Relaxed surfaces of Ni6Ge2B (P-62m)

Miller indices refer to the conventional cell with roughly a = 6.3 Å, c = 2.9 Å. A slab's termination, or an adsorbate's site, needn't be the most stable one. Unless it was free, the lattice is the bulk crystal's, which may come from another functional.

A (10-10) slab (3 B, 6 Ge and 18 Ni atoms), relaxed in r2SCAN:
27
Lattice="2.9425 0 0 0 6.1297 0 0 0 28.6431" pbc="T T F"
Ge 0 6.094 7.125
Ni 1.471 1.814 7.171
Ni 0 3.763 7.787
Ni 0 1.609 9.049
B 1.471 3.062 9.025
Ni 1.471 5.415 8.96
Ni 0 3.823 10.286
Ge 0 0.01 10.772
Ni 1.471 1.917 11.047
Ni 1.471 4.981 12.296
Ge 0 3.081 12.556
Ni 0 0.743 13.059
B 1.471 0.021 14.322
Ni 1.471 2.349 14.322
Ni 0 4.691 14.322
Ni 0 0.743 15.584
Ge 0 3.081 16.087
Ni 1.471 4.981 16.347
Ni 1.471 1.917 17.596
Ge 0 0.01 17.871
Ni 0 3.823 18.357
Ni 0 1.609 19.595
B 1.471 3.062 19.618
Ni 1.471 5.415 19.683
Ni 0 3.763 20.856
Ni 1.471 1.814 21.472
Ge 0 6.094 21.518

A (11-21) slab (5 B, 10 Ge and 30 Ni atoms), relaxed in r2SCAN with the first 15 atoms held:
45
Lattice="6.7994 0 0 -1.4896 6.6342 0 0 0 23.5852" pbc="T T F"
Ni 2.963 0.465 9.975
Ni -0.196 2.993 9.975
Ge 5.31 0.971 10.227
Ge -0.216 5.393 10.227
Ni 1.891 2.362 11.235
B 3.183 3.978 11.289
Ni 0.2 0.25 11.793
Ni 5.132 4.395 11.846
Ni 3.164 5.97 11.846
Ni 4.236 2.056 12.098
Ni 1.078 4.584 12.098
Ge 2.547 0.35 12.35
Ge -0.216 2.562 12.35
Ni 3.164 3.954 13.358
B 4.457 5.569 13.411
B 0.66 0.825 7.3
Ni 4.756 5.942 7.303
Ni 2.599 1.344 7.681
Ni 0.742 2.83 7.681
Ni 3.036 3.793 7.705
Ge 5.388 3.792 7.829
Ge 2.519 6.088 7.829
Ni 5.393 1.469 7.909
Ni 0.251 5.584 7.909
Ni 0.647 0.808 9.242
B 1.952 2.439 9.227
Ni 3.91 2.825 9.729
Ni 1.9 4.434 9.729
Ni 4.24 5.297 9.658
Ni 1.514 1.891 13.827
Ni 5.946 0.923 13.993
Ni -0.402 6.004 13.993
Ni 5.527 3.652 14.198
Ni 2.353 6.193 14.198
Ge 3.832 1.967 14.519
Ge 1.08 4.17 14.519
Ni 4.337 5.419 15.466
B 0.305 0.381 15.678
Ni 2.258 0.8 15.908
Ni 0.286 2.378 15.908
Ni 2.712 3.389 16.056
Ni 5.054 0.994 16.271
Ni -0.137 5.149 16.271
Ge 5.073 3.389 16.647
Ge 2.195 5.692 16.647

A (20-21) slab (12 B, 24 Ge and 72 Ni atoms), relaxed in r2SCAN:
108
Lattice="6.1297 0 0 0 15.851 0 0 0 25.8054" pbc="T T F"
Ni 1.453 0.239 7.303
Ge 3.07 3.234 7.522
Ge 0.015 11.277 7.599
Ni 4.13 5.326 7.731
Ni 1.14 13.392 7.674
Ge 0.023 6.567 7.965
Ni 2.258 7.107 8.028
Ge 3.127 14.588 7.96
Ni 5.426 15.044 8.045
Ni 3.859 1.083 8.051
B 5.978 1.076 8.124
Ni 0.757 9.026 8.088
Ni 2.342 10.969 8.149
Ni 5.445 3.082 8.156
B 2.878 8.974 8.151
Ni 4.269 12.551 8.449
Ni 1.335 4.599 8.488
Ni 1.463 2.13 8.876
Ni 4.48 10.112 8.868
Ni 4.351 7.671 9.038
Ge 6.099 13.443 9.629
Ni 1.194 15.529 9.597
Ge 3.068 5.675 9.686
Ni 3.695 3.33 9.942
Ni 5.452 5.172 9.925
Ni 2.346 13.072 9.92
Ni 5.398 1.423 10.013
B 0.151 3.295 9.961
Ni 2.349 9.264 10.013
Ni 0.68 11.155 10.009
B 3.126 11.191 9.988
Ge 6.049 8.893 10.239
Ge 3.066 1.006 10.258
Ni 4.139 14.75 10.344
Ni 1.1 6.854 10.42
Ni 1.485 4.44 10.987
Ni 4.517 12.337 10.984
Ni 1.226 1.966 11.43
Ni 4.256 9.88 11.449
Ge 3.081 7.744 11.615
Ge 6.106 15.684 11.619
Ni 5.426 3.522 11.84
B 3.008 13.438 11.843
Ni 3.843 5.475 11.882
B 6.104 5.506 11.87
Ni 2.347 11.468 11.881
Ni 0.752 13.425 11.856
Ni 5.388 7.441 12.015
Ni 2.333 15.374 12.002
Ge 3.101 3.203 12.269
Ni 1.151 9.017 12.332
Ge 0.002 11.143 12.275
Ni 4.233 1.089 12.38
Ni 1.436 6.578 12.935
Ni 4.501 14.457 12.871
Ni 1.168 4.095 13.425
Ge 0.036 1.981 13.537
Ge 3.066 9.893 13.53
Ni 4.216 12.018 13.474
Ni 5.397 5.662 13.803
Ni 2.323 13.594 13.791
Ni 3.817 7.61 13.949
Ni 5.412 9.568 13.925
B 3.039 15.529 13.935
Ni 0.778 15.56 13.924
Ni 2.361 1.662 13.965
B 6.073 7.597 13.963
Ge 3.041 5.351 14.186
Ge 0.016 13.291 14.19
Ni 4.291 3.218 14.376
Ni 1.191 11.155 14.357
Ni 4.55 0.745 14.818
Ni 1.452 8.698 14.822
Ni 4.165 14.181 15.386
Ge 0.001 4.178 15.547
Ni 1.074 6.285 15.462
Ge 2.984 12.142 15.566
B 3.216 1.889 15.844
Ni 2.333 3.761 15.793
B 0.061 9.844 15.817
Ni 3.744 9.88 15.797
Ni 5.414 11.771 15.792
Ni 2.388 0.012 15.881
Ni 0.63 1.854 15.863
Ni 5.41 7.963 15.885
Ge 0.003 15.36 16.119
Ni 4.259 5.506 16.209
Ge 3.034 7.592 16.176
Ni 1.286 13.364 16.768
Ni 4.528 3.054 16.929
Ni 1.415 10.924 16.938
Ni 4.4 0.585 17.318
Ni 1.205 8.484 17.356
Ni 2.38 2.102 17.649
B 2.913 4.108 17.681
Ni 5.407 10.066 17.656
Ni 3.822 12.009 17.717
B 5.943 12.062 17.654
Ni 0.794 4.101 17.755
Ni 2.362 5.991 17.76
Ge 0.062 6.447 17.845
Ni 5.322 13.928 17.777
Ge 3.088 14.469 17.841
Ni 4.205 7.643 18.131
Ni 1.065 15.709 18.075
Ge 3.08 9.758 18.207
Ge 0.005 1.95 18.283
Ni 4.518 4.945 18.503

A (11-20) slab (4 B, 8 Ge and 24 Ni atoms), relaxed in r2SCAN with the first 15 atoms held:
36
Lattice="2.9425 0 0 0 10.617 0 0 0 25.3574" pbc="T T F"
B 1.471 0 10.782
Ge 0 3.539 10.782
Ge 0 7.078 10.782
Ni 1.471 5.309 11.511
Ni 1.471 2.023 11.95
Ni 1.471 8.594 11.95
Ni 0 0 12.238
Ni 0 4.048 13.12
Ni 0 6.569 13.12
Ge 0 1.77 13.847
B 1.471 5.309 13.847
Ge 0 8.848 13.847
Ni 1.471 0 14.576
Ni 1.471 3.285 15.015
Ni 1.471 7.332 15.015
Ni 0 4.093 7.105
Ni 0 6.524 7.105
Ge 0 1.771 7.612
Ge 0 8.846 7.612
B 1.471 5.309 7.787
Ni 1.471 0 8.382
Ni 1.471 3.253 8.901
Ni 1.471 7.364 8.901
Ni 0 5.309 9.239
Ni 0 1.249 10.026
Ni 0 9.368 10.026
Ni 0 5.309 15.275
Ni 0 1.278 16.124
Ni 0 9.339 16.124
B 1.471 0 16.878
Ge 0 3.51 17.049
Ge 0 7.107 17.049
Ni 1.471 5.309 17.379
Ni 1.471 1.922 17.949
Ni 1.471 8.695 17.949
Ni 0 0 18.245

A (10-11) slab (8 B, 16 Ge and 48 Ni atoms), relaxed in r2SCAN:
72
Lattice="6.1297 0 0 0 12.139 0 0 0 24.2743" pbc="T T F"
Ni 1.501 0.242 7.419
Ni 1.089 2.592 7.518
Ni 4.135 8.516 7.558
Ge 0.01 4.654 7.697
Ge 3.088 10.639 7.682
Ni 2.266 5.119 7.881
Ni 5.385 11.184 7.953
B 5.981 0.932 8.248
Ni 3.805 0.82 8.316
Ni 0.705 6.861 8.39
B 3.055 6.894 8.374
Ge 3.138 3.051 8.484
Ge 0.044 9.072 8.523
Ni 5.383 2.682 9.049
Ni 4.33 5.163 9.066
Ni 2.316 8.666 9.066
Ni 1.257 11.002 9.359
Ni 1.475 1.46 9.591
Ni 4.533 7.58 9.702
Ni 1.222 3.942 9.87
Ni 4.223 10.041 9.877
Ni 5.415 0.345 10.159
Ni 2.353 6.38 10.182
Ge 6.12 5.967 10.425
Ge 3.09 12.039 10.416
Ni 3.745 2.163 10.814
B 0.041 2.118 10.876
Ni 0.722 8.217 10.88
B 3.022 8.179 10.943
Ge 3.102 4.407 11.222
Ge 6.12 10.456 11.283
Ni 5.406 3.943 11.44
Ni 2.337 10.021 11.555
Ni 1.171 0.367 11.819
Ni 4.224 6.43 11.877
Ni 1.466 2.868 12.141
Ni 4.531 8.908 12.133
Ni 1.159 5.345 12.398
Ni 4.236 11.408 12.455
Ni 5.402 1.755 12.72
Ni 2.341 7.832 12.834
Ge 3.055 1.319 12.991
Ge 0.037 7.368 13.052
B 6.087 3.597 13.332
Ni 3.787 3.559 13.395
B 3.106 9.658 13.398
Ni 0.68 9.612 13.461
Ge 3.055 5.809 13.85
Ge 0.025 11.876 13.858
Ni 5.418 5.395 14.092
Ni 2.35 11.43 14.115
Ni 1.158 1.734 14.398
Ni 4.287 7.834 14.404
Ni 1.468 4.196 14.572
Ni 4.54 10.316 14.684
Ni 4.322 0.773 14.915
Ni 5.381 3.11 15.209
Ni 1.265 6.612 15.208
Ni 2.318 9.094 15.226
Ge 3.109 2.704 15.751
Ge 0.073 8.725 15.79
Ni 3.77 4.915 15.884
B 6.12 4.882 15.9
B 2.916 10.844 16.026
Ni 0.74 10.955 15.959
Ni 2.32 0.591 16.321
Ni 5.331 6.656 16.393
Ge 0.023 1.137 16.593
Ge 3.075 7.121 16.577
Ni 1.07 3.26 16.716
Ni 4.154 9.184 16.756
Ni 4.566 11.534 16.856

A (21-31) slab (7 B, 14 Ge and 42 Ni atoms), relaxed in r2SCAN with the first 22 atoms held:
63
Lattice="6.7994 0 0 -0.2162 8.4947 0 0 0 25.3465" pbc="T T F"
Ge 1.057 8.354 10.582
Ni 1.891 3.6 10.657
Ni 5.132 5.721 10.741
Ni 1.078 5.967 10.937
Ni 4.236 3.518 11.569
Ni 0.2 1.694 11.726
Ge 6.583 4.072 11.687
Ni 4.654 0.822 12.005
B 4.457 7.248 11.963
Ge 2.547 1.93 12.239
Ni 3.164 5.671 12.315
Ni 6.405 7.792 12.398
Ni 2.351 8.037 12.595
Ni 5.51 5.589 13.227
Ge 1.057 6.142 13.345
Ni 1.473 3.765 13.383
B 5.946 0.824 13.621
Ni 5.927 2.893 13.663
Ge 3.82 4.001 13.897
Ni 4.438 7.742 13.973
Ni 1.096 1.368 14.056
Ni 3.841 1.614 14.253
Ni 0.534 3.033 7.165
Ge 5.202 4.146 7.232
B 0.59 1.057 7.299
Ni 5.947 8.071 7.513
Ni 2.56 1.773 7.574
Ni 5.282 1.815 7.748
Ge 3.736 8.31 8.081
Ni 1.449 8.038 8.272
Ni 4.368 6.008 8.434
B 1.805 3.264 8.689
Ni 2.004 5.275 8.724
Ge -0.11 6.277 8.716
Ni 3.789 3.615 9.02
Ni 0.644 1.652 9.183
Ni 6.613 4.011 9.295
Ni 3.05 1.359 9.941
Ge 5.297 2.029 10.049
Ni 5.496 8.117 10.034
B 3.228 5.154 10.322
Ni 3.169 7.233 10.293
Ni 0.007 7.647 14.945
Ni 2.727 5.835 15.022
Ge 2.347 8.249 15.067
B 0.35 2.858 15.339
Ni 0.383 4.931 15.275
Ni 5.873 1.237 15.547
Ge 5.096 6.047 15.521
Ni 2.338 3.371 15.644
Ni 5.1 3.586 15.976
Ni 1.292 1.297 16.617
Ni 4.178 7.892 16.713
Ge 3.65 1.632 16.762
B 1.765 5.019 16.879
Ni 1.678 7.019 16.93
Ni 0.47 3.507 17.285
Ni 3.674 5.544 17.285
Ni 6.384 5.783 17.439
Ge 6.445 8.135 17.48
Ni 5.679 1.763 17.856
Ni 2.838 3.427 17.95
Ge 5.142 4.025 18.401

A (21-30) slab (6 B, 12 Ge and 36 Ni atoms), relaxed in r2SCAN with the first 23 atoms held:
54
Lattice="2.9425 0 0 0 16.2178 0 0 0 26.4941" pbc="T T F"
Ni 0 8.051 11.003
Ge 0 10.426 11.287
Ni 0 1.433 11.378
Ni 0 5.575 11.479
Ni 1.471 15.61 11.478
Ni 1.471 12.301 11.668
B 1.471 6.95 11.956
Ge 0 3.475 12.624
Ni 1.471 9.158 12.72
Ni 0 13.843 13.009
Ge 0 0 13.293
Ni 0 7.225 13.384
Ni 1.471 5.185 13.485
Ni 0 11.368 13.486
Ni 1.471 1.875 13.674
B 1.471 12.743 13.962
Ge 0 9.267 14.631
Ni 1.471 14.95 14.727
Ni 0 3.417 15.016
Ge 0 5.792 15.3
Ni 0 13.018 15.391
Ni 0 0.942 15.492
Ni 1.471 10.977 15.491
Ni 0 12.688 7.137
Ge 0 15.086 7.147
Ni 0 10.288 7.575
Ni 1.471 0.6 7.79
B 1.471 11.602 8.018
Ge 0 8.098 8.529
Ni 1.471 13.866 8.716
Ni 0 2.23 9.004
Ge 0 4.611 9.197
Ni 0 11.898 9.442
Ni 1.471 9.808 9.493
Ni 0 16.001 9.495
Ni 1.471 6.492 9.624
B 1.471 1.158 9.945
Ge 0 13.92 10.634
Ni 1.471 3.375 10.691
Ni 1.471 7.655 15.65
B 1.471 2.319 15.977
Ni 1.471 4.512 16.784
Ge 0 15.117 16.788
Ni 0 9.187 16.958
Ni 1.471 0.637 17.396
Ni 0 2.598 17.369
Ni 0 6.674 17.424
Ni 1.471 13.389 17.436
Ge 0 11.549 17.475
B 1.471 8.06 17.918
Ni 1.471 10.121 18.644
Ge 0 4.507 18.759
Ni 1.471 6.258 19.277
Ni 0 8.253 19.274

A (30-31) slab (7 B, 14 Ge and 42 Ni atoms), relaxed in r2SCAN with the first 24 atoms held:
63
Lattice="6.1297 0 0 3.0649 10.3007 0 0 0 24.595" pbc="T T F"
Ni 5.402 8.214 10.459
Ni 7.298 9.868 10.564
Ni 3.794 6.304 10.781
B 6.13 6.304 10.781
Ni 1.168 2.74 10.998
Ni 5.402 4.394 11.103
Ge 6.13 0.698 11.539
Ge 3.065 4.131 11.539
Ni 7.585 7.565 11.539
Ni 2.337 0.435 11.976
Ni 4.233 2.089 12.08
Ni 3.794 8.826 12.297
B 6.13 8.826 12.297
Ni 7.298 5.262 12.515
Ni 5.402 6.916 12.619
Ge 6.13 3.219 13.056
Ge 3.065 6.653 13.056
Ni 7.585 10.087 13.056
Ni 2.337 2.957 13.492
Ni 4.233 4.611 13.597
Ni 0.729 1.047 13.814
B 3.065 1.047 13.814
Ni 7.298 7.783 14.031
Ni 5.402 9.437 14.136
Ge 3.019 3.236 6.963
Ni 1.462 0.312 7.233
Ni 5.397 3.191 7.587
Ni 7.462 4.701 7.756
Ni 3.862 1.239 7.852
B 5.965 1.24 7.937
Ni 4.276 8.072 8.138
Ni 8.512 9.664 8.141
Ge 6.22 9.296 8.206
Ge 3.131 6.052 8.323
Ni 1.419 2.413 8.49
Ni 5.442 5.687 8.942
Ni 7.276 7.33 8.984
Ni 3.688 3.889 9.241
B 6.245 3.822 9.292
Ni 1.186 0.159 9.576
Ni 5.359 1.983 9.715
Ge 3.049 1.602 10.022
Ge 3.028 8.433 10.032
Ni 7.618 5.14 10.083
Ni 4.544 2.233 14.512
Ge 3.029 9.178 14.546
Ge 6.068 5.768 14.571
Ni 2.294 5.383 14.836
Ni 6.763 3.505 15.32
B 3.168 3.552 15.302
Ni 4.302 7.235 15.365
Ni 4.204 0.047 15.599
Ni 2.36 1.692 15.65
Ni 4.44 4.965 16.148
Ge 6.158 1.372 16.27
Ge 6.174 8.372 16.362
Ni 4.284 9.702 16.368
Ni 8.448 8.045 16.456
B 2.85 6.167 16.574
Ni 6.911 6.133 16.69
Ni 4.34 2.677 16.85
Ni 2.309 4.218 16.997
Ge 6.095 4.09 17.594
